Relaxed structures: Pm-3m NiAl(110) on Fm-3m MnO(100)

5 cells of NiAl(110) on 3 of MnO(100), with [1-1-2] along [01-3]; the film is strained by +2.8% and −2.2% in the plane and +0.6% along its normal. The learned potential PET-MAD placed the film on the substrate, for up to three pairs of terminations. DFT then relaxed up to 6 Å on each side of the interface, with the rest of the substrate held and the rest of the film rigid, and the same atoms of each slab alone.

The strained slab of Pm-3m NiAl(110) alone (30 Al and 30 Ni atoms), relaxed in r2SCAN+rVV10:
60
Lattice="3.1412 6.158 0 -6.2823 6.158 0 0 0 24" pbc="T T F"
Al 0.956 2.732 6.836
Al -3.442 5.196 6.836
Al -0.929 6.427 6.836
Al 1.584 7.659 6.836
Al -2.814 10.122 6.836
Ni -1.243 3.964 7.024
Ni 1.27 5.196 7.024
Ni -5.641 6.427 7.024
Ni -3.128 7.659 7.024
Ni -0.615 8.89 7.024
Ni -0.301 2.116 8.953
Al -2.499 3.348 8.955
Al 0.013 4.58 8.955
Ni -2.185 5.811 8.953
Al 2.526 5.811 8.955
Al -4.384 7.043 8.955
Ni 0.328 7.043 8.953
Al -1.871 8.274 8.955
Ni -4.07 9.506 8.953
Ni -1.557 10.738 8.953
Al 0.956 2.732 10.989
Ni -1.243 3.964 10.983
Al -3.442 5.195 10.989
Ni 1.27 5.195 10.982
Ni -5.641 6.427 10.982
Al -0.929 6.427 10.989
Ni -3.128 7.659 10.982
Al 1.584 7.659 10.989
Ni -0.615 8.89 10.982
Al -2.814 10.122 10.989
Ni -0.301 2.117 13.021
Al -2.5 3.348 13.01
Al 0.013 4.579 13.01
Ni -2.185 5.811 13.021
Al 2.526 5.811 13.01
Al -4.385 7.043 13.01
Ni 0.328 7.043 13.021
Al -1.872 8.274 13.01
Ni -4.07 9.506 13.021
Ni -1.557 10.738 13.021
Ni -1.243 3.963 15.002
Ni 1.27 5.194 15.002
Ni -5.64 6.426 15.002
Ni -3.127 7.657 15.002
Ni -0.614 8.889 15.002
Al 0.956 2.731 15.056
Al -3.442 5.194 15.056
Al -0.929 6.426 15.056
Al 1.584 7.658 15.056
Al -2.813 10.121 15.056
Ni -0.3 2.116 16.999
Ni -2.184 5.811 16.999
Ni 0.329 7.043 16.999
Ni -4.069 9.506 16.999
Ni -1.556 10.738 16.999
Al -2.498 3.349 17.119
Al 0.015 4.581 17.119
Al 2.528 5.812 17.119
Al -4.383 7.044 17.119
Al -1.869 8.275 17.119
